Relaxed point defects in LiNdTi2O6 (Pmc21)

Each is one defect in a periodic cell, named by the atoms that it adds and removes. Nearby atoms may have rearranged, and its site needn't be the most stable one. Unless it was free, the lattice is the bulk crystal's, which may come from another functional.

One O vacancy (Li8Nd8O47Ti16), relaxed in r2SCAN:
79
Lattice="0 10.6576 0 7.6217 5.3288 -5.5391 -15.2435 -10.6576 0" pbc="T T T"
Li -7.591 1.117 -5.533
Li -0.03 1.117 -5.533
Nd -3.811 1.255 -5.108
Nd -3.811 6.587 -5.12
Nd 3.811 6.603 -5.118
Nd 3.811 11.915 -5.131
Ti -5.827 -1.4 -4.988
Ti -5.84 3.934 -4.993
Ti -1.781 3.934 -4.993
Ti 1.781 3.945 -4.999
Ti -1.794 9.258 -4.988
Ti 1.771 9.279 -4.991
Ti 5.85 9.279 -4.991
Ti 5.84 14.603 -4.999
O -7.612 -0.812 -4.811
O 3.811 3.6 -4.752
O -7.62 4.521 -4.82
O -0.002 4.521 -4.82
O -0.009 9.846 -4.811
O -3.811 -1.733 -4.734
O -3.811 3.594 -4.739
O 3.811 8.942 -4.747
O -9.903 -5.117 -3.59
O -9.886 0.216 -3.595
O -5.346 0.209 -3.578
O -2.275 0.209 -3.578
O 2.281 5.541 -3.59
O -5.322 5.555 -3.571
O -2.3 5.555 -3.571
O 2.265 10.874 -3.595
O -9.247 -2.363 -3.152
O -9.252 2.961 -3.157
O 1.63 2.961 -3.157
O 1.626 8.295 -3.152
O -5.929 -2.381 -3.144
O -5.994 2.968 -3.147
O -1.628 2.968 -3.147
O -1.693 8.276 -3.144
Li -7.611 -1.121 -2.778
Li -7.646 4.173 -2.776
Li 0.024 4.173 -2.776
Li -0.011 9.536 -2.778
Nd -11.433 -6.592 -2.353
Nd -11.433 -1.241 -2.355
Nd -3.811 -1.258 -2.331
Nd -3.811 4.079 -2.343
Ti -5.914 -3.966 -2.223
Ti -9.424 -3.936 -2.222
Ti -9.398 1.395 -2.228
Ti -5.838 1.399 -2.223
Ti -1.783 1.399 -2.223
Ti 1.776 1.395 -2.228
Ti -1.708 6.691 -2.223
Ti 1.802 6.722 -2.222
O -7.619 0.816 -2.056
O -0.003 0.816 -2.056
O -7.672 -4.559 -2.015
O -11.433 -3.579 -1.964
O -11.433 1.73 -1.977
O -3.811 1.74 -1.968
O 0.051 6.098 -2.015
O -12.955 -5.541 -0.809
O -9.91 -5.541 -0.809
O -12.979 -0.209 -0.819
O -9.887 -0.209 -0.819
O -5.354 -0.187 -0.815
O -2.267 -0.187 -0.815
O -5.353 5.15 -0.828
O -2.269 5.15 -0.828
O -13.615 -8.288 -0.386
O -13.617 -2.96 -0.369
O -9.248 -2.96 -0.369
O -5.953 -2.941 -0.412
O -9.251 2.37 -0.386
O -5.994 2.388 -0.383
O -1.628 2.388 -0.383
O -1.668 7.717 -0.412
Li -7.618 1.128 -0.022
Li -0.004 1.128 -0.022
